Relaxed point defects in ZnCd4O5 (I4/m)

Each is one defect in a periodic cell, named by the atoms that it adds and removes. Nearby atoms may have rearranged, and its site needn't be the most stable one. Unless it was free, the lattice is the bulk crystal's, which may come from another functional.

O in place of one Zn atom (Cd32O41Zn7, charge -2), loosely relaxed in r2SCAN:
80
Lattice="-7.2986 7.2986 0 -7.2986 -7.2986 0 -7.2986 0 9.3019" pbc="T T T"
Cd -8.838 -2.836 0.045
O -6.659 -1.982 0.021
Cd -11.768 -1.479 -0.001
Cd -4.448 -1.504 0.024
O -2.354 -0.7 0.034
O -9.282 -0.628 0.013
O -5.301 0.642 0.021
Cd -10.124 1.522 0.028
Cd -2.819 1.499 0.009
O -7.921 2 0.023
Cd -5.763 2.862 0.044
O -10.942 3.659 0.048
O -6.601 4.944 0.017
O -8.007 -4.889 0.092
Zn -7.292 0.004 0.141
O -12.183 0.711 0.093
Zn -10.937 3.649 2.19
O -10.311 -5.671 2.315
Cd -7.997 -5.143 2.318
Cd -6.603 -2.224 2.317
Cd -13.902 -2.145 2.291
O -11.62 -1.644 2.302
Cd -9.521 -0.697 2.323
Cd -12.447 0.698 2.311
Cd -5.089 0.693 2.349
O -12.949 2.991 2.318
O -8.907 4.307 2.329
Cd -9.443 6.605 2.295
O -8.93 -2.974 2.376
O -4.305 -1.612 2.376
O -7.293 0.005 2.403
O -10.253 1.635 2.393
Cd -7.99 2.213 2.352
O -5.703 2.971 2.379
Zn -10.953 -3.647 2.486
O -14.604 -0.004 2.664
Zn -7.298 0.009 4.507
O -10.953 -3.661 4.628
O -13.939 -2.164 4.641
O -6.617 -2.159 4.593
Cd -11.698 -1.485 4.643
O -16.759 -0.664 4.644
O -9.456 -0.686 4.594
O -12.459 0.665 4.641
O -15.271 2.147 4.639
Cd -13.096 2.909 4.627
Cd -8.8 4.391 4.637
Cd -10.209 -5.822 4.651
Cd -13.131 -4.382 4.701
Cd -8.769 -2.904 4.692
Zn -14.597 0.007 4.676
O -5.231 0.658 4.676
Cd -10.22 1.476 4.68
O -7.954 2.059 4.695
Cd -11.686 5.805 4.669
O -10.935 3.643 4.897
O -7.496 -0.432 6.471
O -14.599 0 6.732
Cd -12.317 -6.562 7.021
O -12.915 -4.246 7.011
Zn -10.949 -3.645 7.01
O -8.976 -3.038 7.008
O -16.143 -2.926 6.954
Cd -13.899 -2.162 6.996
O -11.661 -1.578 6.954
Cd -16.766 -0.698 6.989
Cd -9.584 -0.73 7.04
Cd -12.431 0.698 6.991
O -10.271 1.52 7.006
O -17.538 1.586 6.956
Cd -15.297 2.166 6.989
Cd -8.062 2.291 7.027
O -13.05 2.918 6.952
Zn -10.946 3.647 6.987
Cd -13.83 5.002 7.033
O -11.628 5.774 6.996
O -7.1 0.438 7.618
O -10.952 3.656 9.072
Cd -13.123 -4.502 9.294
Cd -16.066 4.472 9.296

O in place of one Zn atom (Cd32O41Zn7, charge -1, atomic moments summing to 0.9 μB), loosely relaxed in r2SCAN:
80
Lattice="-7.2986 7.2986 0 -7.2986 -7.2986 0 -7.2986 0 9.3019" pbc="T T T"
O -8.017 -4.897 0.047
Cd -8.842 -2.832 0.043
O -6.67 -2.001 0.029
Cd -4.457 -1.504 0.026
O -2.361 -0.71 0.027
O -9.288 -0.629 0.02
O -5.309 0.636 0.021
Cd -10.118 1.518 0.03
Cd -2.846 1.484 0.006
O -7.927 1.998 0.024
Cd -5.765 2.854 0.04
O -10.942 3.651 0.037
O -6.592 4.939 0.007
Zn -7.291 0.002 0.147
O -12.196 0.729 0.054
Zn -10.939 3.651 2.179
O -10.309 -5.664 2.308
Cd -8 -5.15 2.306
Cd -6.599 -2.216 2.342
Cd -13.902 -2.144 2.286
O -11.608 -1.638 2.296
Cd -9.514 -0.698 2.345
Cd -12.448 0.699 2.303
O -12.956 2.994 2.315
O -8.918 4.297 2.328
Cd -9.442 6.601 2.29
O -8.92 -2.979 2.366
O -4.313 -1.614 2.379
O -7.294 0.005 2.405
Cd -5.087 0.697 2.354
O -10.264 1.622 2.384
Cd -7.989 2.213 2.358
O -5.705 2.973 2.371
Zn -10.957 -3.648 2.486
O -14.599 -0.001 2.648
Zn -7.288 0.016 4.523
Cd -10.201 -5.819 4.644
O -10.952 -3.658 4.627
O -13.942 -2.164 4.629
O -6.623 -2.122 4.644
Cd -11.702 -1.488 4.636
O -16.758 -0.657 4.635
O -9.414 -0.687 4.634
O -12.448 0.659 4.633
O -15.26 2.153 4.63
Cd -13.09 2.903 4.626
Cd -8.805 4.398 4.631
Cd -13.131 -4.373 4.689
Cd -8.768 -2.921 4.688
Zn -14.595 0.004 4.665
O -5.243 0.661 4.692
Cd -10.224 1.478 4.679
O -7.954 2.048 4.714
Cd -11.674 5.809 4.673
O -10.939 3.644 4.917
O -7.479 -0.387 6.562
O -14.602 0 6.722
Cd -12.297 -6.543 7.009
O -12.932 -4.268 7.006
Zn -10.95 -3.648 7.003
O -8.965 -3.028 7.007
O -16.141 -2.913 6.953
Cd -13.906 -2.161 6.986
O -11.677 -1.592 6.952
Cd -9.609 -0.754 7.033
Cd -16.767 -0.694 6.982
Cd -12.432 0.689 6.985
O -10.25 1.499 7.005
O -17.526 1.592 6.956
Cd -15.291 2.163 6.983
Cd -8.067 2.307 7.016
O -13.047 2.902 6.953
Zn -10.946 3.644 6.983
Cd -13.826 4.977 7.025
O -11.645 5.798 7.003
O -7.093 0.435 7.694
O -10.945 3.65 9.051
Cd -13.124 -4.458 9.294
Cd -19.061 -1.482 9.3
Cd -16.063 4.47 9.297

Cd in place of one O atom (Cd33O39Zn8, charge +2), loosely relaxed in r2SCAN:
80
Lattice="-7.2986 7.2986 0 -7.2986 -7.2986 0 -7.2986 0 9.3019" pbc="T T T"
O -6.711 -1.879 0.019
O -2.341 -0.693 0.028
O -7.996 1.995 0.012
O -10.96 3.624 0.084
O -14.521 -0.018 1.853
Zn -10.941 3.643 2.217
O -10.251 -5.717 2.29
Cd -7.976 -5.145 2.299
O -8.926 -3.013 2.325
Cd -13.856 -2.194 2.345
O -4.304 -1.658 2.345
O -11.593 -1.574 2.31
Cd -9.47 -0.72 2.31
O -7.3 0.015 2.334
Cd -5.09 0.719 2.271
Cd -7.999 2.185 2.331
O -13 2.985 2.333
O -5.625 3.009 2.318
O -8.863 4.306 2.321
Cd -6.598 -2.167 2.36
O -10.294 1.639 2.37
Cd -9.486 6.569 2.374
Zn -10.92 -3.662 2.476
Cd -12.353 0.704 2.558
Zn -7.286 0.002 4.43
O -5.211 0.639 4.542
Cd -10.173 -5.827 4.614
Cd -13.119 -4.351 4.627
O -10.925 -3.66 4.642
Cd -8.742 -2.939 4.646
O -13.946 -2.031 4.608
O -16.599 -0.639 4.633
O -9.344 -0.65 4.636
O -15.206 2.029 4.595
Cd -8.767 4.354 4.644
Cd -11.639 5.784 4.629
O -6.661 -1.985 4.663
Cd -11.645 -1.488 4.671
O -12.571 0.614 4.726
Cd -10.173 1.494 4.679
O -7.884 1.99 4.679
Cd -13.096 2.942 4.657
Zn -14.596 0 4.856
O -10.928 3.636 4.894
Cd -12.35 -6.571 6.719
Zn -10.928 -3.654 6.894
Cd -13.891 -2.167 6.922
Cd -9.488 -0.737 6.92
O -17.561 1.635 6.949
O -13.071 2.968 6.948
Cd -13.843 5.109 6.939
O -12.979 -4.334 6.969
O -16.086 -2.988 6.95
O -8.88 -2.965 6.983
O -11.622 -1.66 6.978
Cd -16.767 -0.735 6.978
O -14.601 0.009 6.967
Cd -12.394 0.725 7.011
O -10.225 1.476 6.988
Cd -7.976 2.144 6.99
Cd -15.298 2.19 6.956
Zn -10.909 3.607 6.954
O -11.624 5.84 6.972
O -7.221 -0.024 7.446
O -10.932 3.629 9.006
O -15.108 -5.044 9.3
Cd -13.141 -3.889 9.267
Cd -16.099 -2.903 9.296
Cd -18.921 -1.573 9.296
Cd -11.711 -1.42 9.294
O -16.713 -0.66 9.298
Zn -14.623 0.054 9.282
O -12.548 0.685 9.297
Cd -20.464 0.821 9.295
Cd -17.578 1.43 9.288
Cd -10.17 1.527 9.3
Cd -13.099 2.883 9.29
Cd -16.12 4.159 9.283
O -13.934 5.023 9.297
Zn -15.073 6.632 9.295

Cd in place of one O atom (Cd33O39Zn8, charge +4), loosely relaxed in r2SCAN:
80
Lattice="-7.2986 7.2986 0 -7.2986 -7.2986 0 -7.2986 0 9.3019" pbc="T T T"
O -7.64 -5.641 0.032
Cd -5.827 -4.212 -0.001
O -6.686 -2.076 0.018
O -2.27 -0.751 0.013
O -9.37 -0.609 0.016
Zn -7.302 0.009 0.028
O -7.906 2.11 0.021
Cd -11.52 -1.675 0.14
O -6.659 5.539 0.079
Zn -7.924 7.06 0.78
Zn -10.936 3.612 2.142
Cd -5.137 0.736 2.2
O -5.541 3.07 2.221
O -10.205 -5.825 2.253
O -9.005 -3.05 2.255
Cd -6.607 -2.166 2.336
O -4.343 -1.796 2.324
O -11.649 -1.396 2.311
Cd -9.464 -0.707 2.341
O -7.325 0.005 2.262
O -10.349 1.663 2.29
Cd -8.028 2.178 2.307
O -13.035 2.912 2.263
O -8.835 4.344 2.307
Cd -7.969 -5.079 2.357
Cd -13.85 -2.206 2.402
Zn -10.897 -3.746 2.467
Cd -12.434 0.732 2.454
O -14.631 -0.019 2.6
Cd -9.682 6.484 2.556
O -5.285 0.579 4.364
Cd -10.044 -5.778 4.575
Cd -13.156 -4.293 4.558
O -10.955 -3.696 4.553
O -6.637 -2.15 4.596
O -9.364 -0.665 4.604
Zn -7.312 0.002 4.555
Cd -10.205 1.485 4.637
O -7.944 2.136 4.568
Cd -8.768 -2.917 4.671
O -13.93 -2.068 4.679
Cd -11.63 -1.477 4.685
O -12.467 0.67 4.719
O -15.178 2.094 4.656
Cd -13.062 2.933 4.652
Cd -8.782 4.372 4.677
Cd -11.727 5.772 4.673
O -16.792 -0.657 4.786
Zn -14.556 -0.001 4.76
O -10.935 3.69 4.982
Cd -12.134 -6.256 6.373
O -7.253 0.019 6.627
O -14.605 -0.002 6.925
Cd -8.016 2.163 6.909
Cd -13.847 5.118 6.907
O -13.095 -4.37 7.03
O -16.132 -3 7.026
O -8.781 -2.94 7.006
Cd -13.873 -2.166 6.969
O -11.569 -1.69 6.98
Cd -16.78 -0.739 7.03
Cd -9.414 -0.718 6.959
Cd -12.409 0.684 6.986
O -10.223 1.46 6.992
O -17.49 1.786 6.988
Cd -15.218 2.192 6.97
O -12.996 3.042 7.019
Zn -10.866 3.453 6.981
Zn -10.828 -3.568 7.075
O -19.103 -0.99 7.32
Cd -20.706 0.247 8.484
O -10.877 3.575 9.018
Cd -16.071 -2.917 9.291
Cd -11.715 -1.497 9.297
O -12.576 0.621 9.263
Cd -10.241 1.441 9.281
Cd -17.419 1.489 9.27
Cd -13.077 2.914 9.275
O -18.241 3.577 9.283
Cd -16.03 4.334 9.295

Cd in place of one O atom (Cd33O39Zn8, charge +3, atomic moments summing to 0.8 μB), loosely relaxed in r2SCAN:
80
Lattice="-7.2986 7.2986 0 -7.2986 -7.2986 0 -7.2986 0 9.3019" pbc="T T T"
O -6.732 -1.873 0.023
O -2.336 -0.689 0.04
O -7.986 1.992 0.013
O -10.971 3.585 0.095
O -14.47 -0.005 1.81
Zn -10.953 3.642 2.222
O -10.24 -5.737 2.292
Cd -7.982 -5.147 2.301
O -8.939 -3.012 2.324
Cd -13.848 -2.193 2.345
O -4.313 -1.671 2.341
O -11.599 -1.541 2.29
Cd -9.467 -0.718 2.313
O -7.304 0.018 2.328
Cd -5.091 0.717 2.271
Cd -7.992 2.182 2.332
O -13.005 2.962 2.319
O -5.606 3.014 2.322
O -8.857 4.307 2.31
Cd -6.603 -2.165 2.361
O -10.302 1.637 2.364
Cd -9.492 6.565 2.373
Zn -10.914 -3.671 2.476
Cd -12.35 0.702 2.553
Zn -7.283 0.002 4.422
O -5.205 0.633 4.543
Cd -10.17 -5.828 4.615
Cd -13.118 -4.356 4.626
O -10.927 -3.655 4.64
Cd -8.74 -2.939 4.649
O -13.94 -2.033 4.608
O -9.34 -0.652 4.641
O -16.589 -0.639 4.626
O -15.207 2.032 4.598
Cd -8.765 4.355 4.642
Cd -11.641 5.786 4.632
O -6.66 -1.988 4.661
Cd -11.645 -1.483 4.671
O -12.567 0.613 4.728
Cd -10.173 1.491 4.68
O -7.884 1.99 4.673
Cd -13.094 2.938 4.653
Zn -14.59 0.003 4.868
O -10.927 3.642 4.897
Cd -12.351 -6.563 6.729
Zn -10.934 -3.654 6.881
O -16.085 -2.982 6.947
Cd -13.897 -2.16 6.921
Cd -9.492 -0.739 6.922
O -13.06 2.975 6.943
Cd -13.835 5.117 6.937
O -12.982 -4.353 6.983
O -8.873 -2.955 6.998
O -11.629 -1.676 6.987
Cd -16.764 -0.734 6.978
O -14.607 0.013 6.975
Cd -12.397 0.725 7.014
O -10.216 1.457 6.985
O -17.568 1.647 6.957
Cd -7.985 2.146 6.984
Cd -15.29 2.191 6.953
Zn -10.904 3.599 6.952
O -11.63 5.877 6.995
O -7.194 -0.01 7.474
O -10.921 3.624 8.995
O -15.098 -5.016 9.297
Cd -13.136 -3.868 9.264
Cd -16.113 -2.888 9.294
Cd -18.93 -1.591 9.296
Cd -11.714 -1.422 9.297
O -16.764 -0.638 9.3
Zn -14.616 0.056 9.284
O -12.544 0.68 9.298
Cd -20.567 0.838 9.286
Cd -17.551 1.443 9.288
Cd -10.167 1.53 9.298
Cd -13.084 2.876 9.291
Cd -16.129 4.136 9.285
O -13.908 5.018 9.297
Zn -15.079 6.575 9.287

Zn in place of one O atom (Cd32O39Zn9, charge +2), loosely relaxed in r2SCAN:
80
Lattice="-7.2986 7.2986 0 -7.2986 -7.2986 0 -7.2986 0 9.3019" pbc="T T T"
O -6.693 -1.927 0.009
O -2.333 -0.657 0.021
Zn -13.607 0.896 0.008
O -7.988 1.95 0.009
O -10.945 3.627 0.194
O -14.474 0.018 1.721
O -10.244 -5.719 2.304
Cd -7.987 -5.132 2.319
O -8.928 -3.002 2.328
Cd -13.835 -2.189 2.344
O -11.593 -1.563 2.295
Cd -9.465 -0.715 2.307
O -7.285 0.009 2.336
Cd -5.081 0.71 2.301
Cd -7.991 2.178 2.325
O -5.617 2.993 2.336
Zn -10.939 3.661 2.289
O -8.814 4.332 2.312
Zn -10.923 -3.651 2.44
Cd -6.589 -2.168 2.352
O -4.3 -1.622 2.372
Cd -12.36 0.73 2.394
O -10.279 1.634 2.369
O -13.025 3.003 2.353
Cd -9.477 6.583 2.363
Zn -7.272 0.006 4.431
Cd -10.19 -5.827 4.636
Cd -13.113 -4.362 4.634
O -10.915 -3.642 4.649
Cd -8.732 -2.931 4.643
O -13.937 -2.034 4.606
Cd -11.646 -1.465 4.641
O -16.567 -0.622 4.626
O -9.338 -0.648 4.648
O -12.577 0.618 4.641
O -5.197 0.657 4.631
O -15.218 2.045 4.613
Cd -13.089 2.929 4.647
Cd -8.758 4.366 4.639
O -6.661 -1.965 4.674
Cd -10.187 1.491 4.662
O -7.888 1.979 4.673
Cd -11.644 5.812 4.656
O -10.918 3.652 4.817
Zn -14.576 0.006 4.853
Zn -10.93 -3.645 6.817
Cd -12.36 -6.553 6.888
O -16.113 -2.986 6.939
Cd -13.886 -2.166 6.929
Cd -9.479 -0.725 6.928
O -13.029 2.966 6.928
Cd -13.826 5.116 6.937
O -12.993 -4.305 6.952
O -8.844 -2.947 6.997
O -11.602 -1.664 6.964
Cd -16.755 -0.726 6.981
O -14.586 0.006 6.96
Cd -12.388 0.711 6.984
O -10.227 1.486 6.971
O -17.562 1.669 6.974
Cd -15.285 2.181 6.959
Cd -7.987 2.157 6.972
Zn -10.911 3.623 6.955
O -11.608 5.828 6.977
O -7.171 0.017 7.572
O -10.93 3.652 9.052
O -15.108 -5.032 9.297
Cd -13.076 -3.979 9.264
Cd -16.104 -2.886 9.293
Cd -18.974 -1.502 9.289
Cd -11.695 -1.449 9.3
O -16.735 -0.648 9.294
Zn -14.603 0.026 9.288
O -12.535 0.656 9.295
Cd -17.658 1.415 9.301
Cd -10.166 1.546 9.297
Cd -13.07 2.842 9.291
Cd -16.137 4.062 9.278
O -13.895 4.941 9.291
Zn -15.082 6.437 9.287

Zn in place of one O atom (Cd32O39Zn9, charge +4), loosely relaxed in r2SCAN:
80
Lattice="-7.2986 7.2986 0 -7.2986 -7.2986 0 -7.2986 0 9.3019" pbc="T T T"
Cd -8.792 -2.876 0.006
Cd -11.576 -1.578 0.049
Cd -4.399 -1.499 0.014
O -9.355 -0.577 -0.001
Cd -8.721 4.361 0.001
O -6.646 5.656 0.029
O -10.885 -3.701 0.262
Zn -7.944 7.093 0.896
O -10.158 -5.878 2.249
Cd -5.128 0.738 2.249
Zn -10.958 3.612 2.215
Zn -10.894 -3.712 2.317
O -8.819 -3.007 2.271
Cd -6.603 -2.176 2.312
O -4.364 -1.778 2.331
O -11.642 -1.375 2.251
Cd -9.453 -0.709 2.323
O -10.313 1.673 2.277
Cd -7.997 2.202 2.306
O -13.045 2.888 2.256
O -5.716 3.02 2.257
O -8.812 4.389 2.286
Cd -7.977 -5.086 2.397
Cd -13.822 -2.191 2.415
O -7.302 0.014 2.371
Cd -12.405 0.735 2.438
Cd -9.705 6.479 2.596
O -14.586 -0.003 2.656
O -10.931 -3.645 4.344
Zn -7.294 0.008 4.498
O -5.134 0.665 4.465
Cd -10.136 -5.766 4.604
Cd -13.103 -4.32 4.585
Cd -8.777 -2.916 4.647
O -6.615 -2.144 4.598
O -9.392 -0.668 4.602
Cd -10.185 1.469 4.617
O -7.948 2.152 4.595
Cd -13.078 2.916 4.627
O -13.93 -2.068 4.716
Cd -11.635 -1.488 4.656
O -12.463 0.669 4.735
O -15.202 2.098 4.708
Cd -8.757 4.374 4.661
Cd -11.715 5.801 4.706
O -16.719 -0.655 4.803
Zn -14.581 0.001 4.773
O -10.928 3.669 4.785
Cd -12.245 -6.323 6.623
O -7.273 0.025 6.552
Zn -10.863 3.46 6.849
Cd -9.441 -0.721 6.934
Cd -8.01 2.214 6.901
Cd -13.842 5.033 6.852
O -13.094 -4.321 6.988
O -8.753 -2.94 7.012
Cd -13.849 -2.151 6.972
O -11.542 -1.698 6.975
Cd -16.789 -0.722 7.021
O -14.595 0.006 6.984
Cd -12.39 0.683 6.991
O -10.21 1.496 7.023
O -17.539 1.808 6.98
Cd -15.248 2.187 6.976
Zn -10.848 -3.57 7.141
O -16.335 -3.027 7.068
O -12.819 3.056 7.056
O -19.114 -1.122 7.202
Zn -6.591 0 8.3
O -14.781 -5.787 9.222
Cd -13.117 -4.275 9.29
O -13.982 -2.091 9.267
O -9.532 -0.731 9.291
Zn -14.576 0.01 9.265
O -12.567 0.608 9.283
Cd -17.403 1.519 9.288
Cd -10.231 1.457 9.278
O -15.184 2.129 9.284
Cd -13.052 2.9 9.3
O -18.248 3.594 9.295

Zn in place of one O atom (Cd32O39Zn9, charge +3, atomic moments summing to 0.7 μB), loosely relaxed in r2SCAN:
80
Lattice="-7.2986 7.2986 0 -7.2986 -7.2986 0 -7.2986 0 9.3019" pbc="T T T"
O -6.704 -1.921 0.014
O -2.322 -0.661 0.031
O -7.959 1.947 0.014
O -10.957 3.594 0.179
O -14.432 0.036 1.684
O -10.23 -5.745 2.309
Cd -8.003 -5.118 2.338
O -8.955 -2.999 2.333
Cd -13.824 -2.194 2.349
O -11.603 -1.519 2.28
Cd -9.461 -0.711 2.317
O -7.286 0.009 2.327
Cd -5.077 0.708 2.3
Cd -7.977 2.178 2.331
O -13.045 2.98 2.329
O -5.583 3.001 2.333
Zn -10.95 3.654 2.282
O -8.8 4.335 2.29
Cd -6.594 -2.167 2.354
O -4.301 -1.655 2.363
Cd -12.363 0.732 2.408
O -10.291 1.642 2.356
Cd -9.487 6.579 2.364
Zn -10.914 -3.661 2.461
Zn -7.267 0.004 4.423
Cd -10.19 -5.828 4.641
Cd -13.111 -4.364 4.632
O -13.93 -2.038 4.607
Cd -11.645 -1.463 4.649
O -16.559 -0.62 4.618
O -5.198 0.652 4.619
O -15.219 2.048 4.623
Cd -13.087 2.928 4.644
Cd -8.758 4.371 4.628
O -10.917 -3.639 4.654
Cd -8.732 -2.926 4.653
O -6.656 -1.973 4.671
O -9.328 -0.646 4.653
O -12.573 0.619 4.654
Cd -10.19 1.487 4.658
O -7.888 1.985 4.659
Cd -11.644 5.813 4.653
O -10.92 3.656 4.827
Zn -14.569 0.006 4.865
Zn -10.936 -3.644 6.82
Cd -12.36 -6.541 6.873
O -16.118 -2.971 6.927
Cd -13.893 -2.166 6.931
Cd -9.486 -0.729 6.931
Cd -8.006 2.175 6.95
O -13.018 2.965 6.925
Zn -10.905 3.608 6.947
Cd -13.812 5.112 6.934
O -13.013 -4.331 6.977
O -8.824 -2.933 7.016
O -11.608 -1.686 6.977
Cd -16.754 -0.723 6.974
O -14.589 0.008 6.971
Cd -12.385 0.711 6.989
O -10.213 1.462 6.965
O -17.568 1.689 6.985
Cd -15.27 2.187 6.957
O -11.62 5.879 6.996
O -7.146 0.036 7.61
O -10.916 3.634 9.009
Zn -13.791 -6.359 9.299
O -15.164 -4.967 9.296
Cd -13.091 -3.967 9.267
Cd -16.118 -2.859 9.292
Cd -18.958 -1.548 9.292
Cd -11.689 -1.453 9.301
O -16.774 -0.635 9.297
Zn -14.576 0.028 9.295
O -12.515 0.648 9.297
Cd -17.589 1.43 9.298
Cd -10.168 1.538 9.298
Cd -13.05 2.833 9.29
Cd -16.138 4.036 9.277
O -13.851 4.933 9.293
Zn -15.09 6.352 9.29

One O vacancy (Cd64O79Zn16, charge +2), relaxed in r2SCAN:
159
Lattice="7.2986 -7.2986 -9.3019 -7.2986 -7.2986 -9.3019 7.2986 7.2986 -9.3019" pbc="T T T"
O 5.306 -7.931 -23.322
Cd 4.361 -5.822 -23.251
O 6.665 -5.304 -23.322
Cd 8.775 -4.36 -23.252
O 3.013 -8.91 -20.939
Cd 5.113 -8.02 -20.918
Cd 2.171 -6.586 -20.933
O 4.307 -5.727 -20.936
Cd 6.577 -5.113 -20.917
O 8.87 -4.307 -20.936
Zn 3.649 -3.649 -20.928
O 5.686 -3.013 -20.939
Cd 8.011 -2.171 -20.933
Cd 1.476 -11.66 -18.607
O 0.637 -9.378 -18.599
Cd 2.931 -8.787 -18.603
O 5.245 -7.949 -18.602
O 2.05 -6.675 -18.607
Cd 4.365 -5.828 -18.603
O 6.648 -5.246 -18.602
Cd 1.487 -4.386 -18.603
Cd 8.768 -4.365 -18.603
O 3.641 -3.652 -18.591
O 10.945 -3.641 -18.592
Cd 5.81 -2.932 -18.604
O 7.922 -2.051 -18.607
Cd 2.937 -1.476 -18.607
Cd 10.211 -1.487 -18.604
O 5.219 -0.637 -18.599
O 0.633 -1.993 -18.536
O 12.603 -0.633 -18.537
Cd -0.733 -12.378 -16.278
O 1.522 -11.66 -16.279
O -1.624 -10.291 -16.278
Cd 0.714 -9.472 -16.278
O 3.001 -8.95 -16.279
Cd 5.122 -8.028 -16.278
O 0 -7.298 -16.28
Cd 2.172 -6.604 -16.278
O 4.294 -5.747 -16.278
Cd -0.715 -5.125 -16.279
Cd 6.568 -5.123 -16.278
O 1.623 -4.306 -16.279
O 8.849 -4.295 -16.278
Zn 3.658 -3.692 -16.279
Zn 10.905 -3.658 -16.279
O 5.648 -3.001 -16.279
O -1.522 -2.937 -16.279
Cd 0.733 -2.219 -16.278
Cd 7.993 -2.173 -16.278
O 10.29 -1.622 -16.278
O 2.936 -1.524 -16.279
Cd 5.124 -0.715 -16.278
Cd 12.378 -0.733 -16.278
O 7.298 0 -16.279
Cd 2.219 0.734 -16.279
Cd 9.473 0.715 -16.279
O 11.661 1.523 -16.278
O 4.307 1.623 -16.278
Cd -1.488 -10.21 -13.953
O 0.637 -9.377 -13.958
Cd 2.933 -8.787 -13.953
O 5.245 -7.949 -13.954
Zn 0 -7.298 -13.954
Cd -2.934 -5.81 -13.954
Cd 4.364 -5.829 -13.953
O -0.638 -5.22 -13.958
O 6.648 -5.246 -13.954
Cd 1.487 -4.387 -13.954
Cd 8.768 -4.366 -13.954
O 3.641 -3.652 -13.965
O 10.944 -3.641 -13.965
Cd 5.81 -2.934 -13.953
O 0.633 -1.995 -14.021
Cd 10.209 -1.488 -13.953
O 5.219 -0.638 -13.958
Zn 7.298 0 -13.955
O 1.992 0.633 -14.021
O 9.378 0.638 -13.958
Cd 4.387 1.488 -13.953
Cd 8.788 2.934 -13.953
O -2.051 -7.921 -13.949
O 2.05 -6.675 -13.949
Cd -1.477 -2.938 -13.95
O 7.921 -2.05 -13.949
Cd 2.937 -1.476 -13.95
O 6.676 2.05 -13.949
Zn 0 0 -13.727
O 0 0 -11.651
O -4.308 -8.871 -11.621
O 3.013 -8.91 -11.618
Cd -2.172 -8.011 -11.625
Cd 5.113 -8.02 -11.639
O 0 -7.299 -11.626
Cd -5.114 -6.577 -11.639
Cd 2.171 -6.586 -11.625
O -3.014 -5.687 -11.618
O 4.307 -5.726 -11.62
Cd -0.713 -5.128 -11.631
Cd 6.576 -5.114 -11.639
O 1.611 -4.285 -11.637
O 8.87 -4.307 -11.621
Zn -3.649 -3.65 -11.626
Zn 3.649 -3.649 -11.626
O -1.572 -2.992 -11.634
O 5.687 -3.014 -11.617
Cd 0.721 -2.185 -11.616
Cd 8.011 -2.171 -11.624
O 2.991 -1.572 -11.634
Cd 5.127 -0.713 -11.63
O 7.299 0 -11.626
Cd 2.185 0.722 -11.616
O 4.285 1.612 -11.637
Cd 6.586 2.171 -11.624
O 8.91 3.013 -11.617
Zn 3.649 3.65 -11.626
O 5.727 4.307 -11.621
Cd 8.02 5.113 -11.639
Zn 0 -7.298 -9.3
O 2.08 -6.661 -9.297
Cd -2.912 -5.811 -9.302
Cd 4.361 -5.823 -9.305
O -0.624 -5.248 -9.306
Cd 1.489 -4.366 -9.302
O -3.646 -3.657 -9.29
O 3.658 -3.647 -9.288
Cd -1.47 -2.933 -9.301
Cd 5.811 -2.912 -9.301
O 0.65 -2.052 -9.3
Cd 2.934 -1.47 -9.301
O 5.248 -0.624 -9.306
Zn 0 0 -9.259
Zn 7.298 0 -9.3
O 2.053 0.651 -9.301
Cd 4.367 1.488 -9.302
O 6.662 2.08 -9.297
Cd 5.823 4.361 -9.305
O -5.304 -6.665 -9.235
O 6.666 -5.306 -9.234
Cd -0.695 -5.125 -6.976
O 1.65 -4.297 -6.977
Zn -3.607 -3.64 -6.977
Zn 3.64 -3.606 -6.977
O -1.551 -3.004 -6.976
Cd 0.731 -2.175 -6.976
O 3.004 -1.551 -6.976
Cd 5.127 -0.694 -6.977
O 0 0 -6.978
Cd 2.176 0.73 -6.976
O 4.297 1.651 -6.977
O -3.646 -3.657 -4.663
O 3.657 -3.646 -4.663
Cd -1.47 -2.933 -4.652
O 0.65 -2.052 -4.652
Cd 2.934 -1.469 -4.652
Zn 0 0 -4.694
O 2.053 0.65 -4.652
O 0 0 -2.299
Zn 0 0 -0.225
